Relaxed surfaces of DyVO4 (I41/amd)

Miller indices refer to the conventional cell with roughly a = 7.1 Å, c = 6.3 Å. A slab's termination, or an adsorbate's site, needn't be the most stable one. Unless it was free, the lattice is the bulk crystal's, which may come from another functional.

A (100) slab (6 Dy, 24 O and 6 V atoms), relaxed in r2SCAN:
36
Lattice="6.2697 0 0 0 7.122 0 0 0 25.0833" pbc="T T F"
O 2.751 1.78 7.73
O 3.519 5.341 7.73
O 5.047 0.476 8.869
V 3.905 1.78 8.92
O 5.047 3.085 8.869
O 1.222 4.037 8.869
V 2.364 5.341 8.92
O 1.222 6.646 8.869
Dy 0.82 1.78 9.053
Dy 5.449 5.341 9.053
O 2.854 1.78 10.301
O 3.416 5.341 10.301
O 0.323 1.78 11.234
O 5.947 5.341 11.234
O 4.409 0.468 12.542
Dy 2.376 1.78 12.542
V 5.491 1.78 12.542
O 4.409 3.093 12.542
O 1.86 4.029 12.542
V 0.778 5.341 12.542
Dy 3.894 5.341 12.542
O 1.86 6.654 12.542
O 0.323 1.78 13.849
O 5.947 5.341 13.849
O 2.854 1.78 14.783
O 3.416 5.341 14.783
Dy 0.82 1.78 16.031
Dy 5.449 5.341 16.031
O 5.047 0.476 16.215
V 3.905 1.78 16.163
O 5.047 3.085 16.215
O 1.222 4.037 16.215
V 2.364 5.341 16.163
O 1.222 6.646 16.215
O 2.751 1.78 17.353
O 3.519 5.341 17.353

A (310) slab (10 Dy, 40 O and 10 V atoms), relaxed in r2SCAN:
60
Lattice="6.2697 0 0 -3.1348 11.2608 0 0 0 27.9616" pbc="T T F"
O 3.627 0.304 7.715
O 1.129 1.609 8.385
V 2.374 0.554 8.824
O -0.344 7.982 8.858
Dy 5.507 0.449 9.034
O -1.818 10.474 9.23
O 1.961 9.595 9.516
O 0.391 4.63 10.004
V 0.792 8.385 9.987
Dy -2.281 8.439 10.111
O 3.423 1.024 10.151
O 1.926 7.138 10.362
O 4.367 6.245 10.638
O -0.318 1.235 11.066
V -0.765 5.034 11.122
Dy 2.323 5.089 11.252
O -0.255 8.823 11.292
O 4.352 3.789 11.489
O 1.855 2.931 11.911
O 3.474 9.146 12.168
V 0.781 1.674 12.31
Dy 3.906 1.696 12.258
O 0.276 5.498 12.424
O 1.881 0.439 12.729
O 1.286 10.802 12.986
O 2.811 5.79 13.308
Dy -0.75 9.572 13.411
V 2.364 9.56 13.406
O -0.31 2.094 13.543
O 1.279 8.32 13.825
O -1.279 7.445 14.136
O 3.445 2.41 14.419
Dy 0.75 6.193 14.551
V 3.906 6.205 14.556
O 3.458 9.975 14.653
O -1.286 4.963 14.975
O 1.254 4.066 15.233
O -0.276 10.267 15.538
Dy -0.771 2.808 15.704
V 2.354 2.83 15.652
O 2.796 6.619 15.793
O 1.28 1.573 16.051
O 5.053 0.715 16.472
O 0.255 6.943 16.669
Dy -2.323 10.676 16.71
V 0.765 10.731 16.84
O 3.453 3.269 16.895
O 1.903 9.52 17.324
O -1.926 8.628 17.599
O -0.288 3.481 17.811
Dy 2.281 7.326 17.85
V -0.792 7.38 17.974
O -0.391 11.135 17.957
O 4.308 6.17 18.446
O 1.818 5.291 18.732
Dy 3.897 4.056 18.927
V 0.761 3.951 19.137
O 0.344 7.783 19.103
O 2.006 2.895 19.576
O -0.492 4.201 20.246
